Relaxed structures: F-43m GaAs(110) on I-42d ZnSiAs2(110)

2 cells of GaAs(110) on 1 of ZnSiAs2(110), with [1-1-2] along [1-11]; the film is strained by −1.0% and −3.5% in the plane and +1.7% along its normal. The learned potential PET-MAD placed the film on the substrate, for up to three pairs of terminations. DFT then relaxed up to 6 Å on each side of the interface, with the rest of the substrate held and the rest of the film rigid, and the same atoms of each slab alone.

The strained slab of F-43m GaAs(110) alone (24 As and 24 Ga atoms), relaxed in r2SCAN+rVV10:
48
Lattice="6.734 0 0 -2.0907 6.4012 0 0 0 36" pbc="T T F"
As 5.824 0.659 6.56
As 1.412 3.86 6.56
Ga -0.707 2.954 7.246
Ga 1.615 6.154 7.246
Ga 6.724 0.008 8.765
Ga 2.312 3.209 8.765
As 2.286 0.785 8.888
As 4.608 3.985 8.888
As 5.675 0.769 10.863
Ga -1.027 3.188 10.916
As 1.262 3.97 10.863
Ga 1.294 6.389 10.916
As 2.286 0.786 12.921
Ga 2.327 3.198 12.921
As 4.608 3.986 12.921
Ga -2.086 6.398 12.921
As 5.653 0.786 14.952
Ga -1.04 3.198 14.952
As 1.241 3.986 14.952
Ga 1.281 6.398 14.952
As 2.286 0.786 16.983
Ga 2.327 3.198 16.983
As 4.608 3.986 16.983
Ga -2.086 6.398 16.983
As 5.653 0.786 19.014
Ga -1.04 3.198 19.014
As 1.241 3.986 19.014
Ga 1.281 6.398 19.014
As 2.286 0.786 21.044
Ga 2.327 3.198 21.044
As 4.608 3.986 21.044
Ga -2.086 6.398 21.044
As 5.653 0.786 23.076
Ga -1.04 3.198 23.076
As 1.241 3.986 23.076
Ga 1.281 6.398 23.076
As 2.306 0.77 25.125
Ga 2.34 3.189 25.083
As 4.628 3.971 25.125
Ga -2.073 6.389 25.083
As 5.653 0.788 27.106
As 1.24 3.988 27.106
Ga 3.361 0.008 27.229
Ga 5.682 3.209 27.229
Ga 2.661 2.95 28.747
Ga -1.751 6.151 28.747
As 2.458 0.656 29.435
As 4.779 3.857 29.435
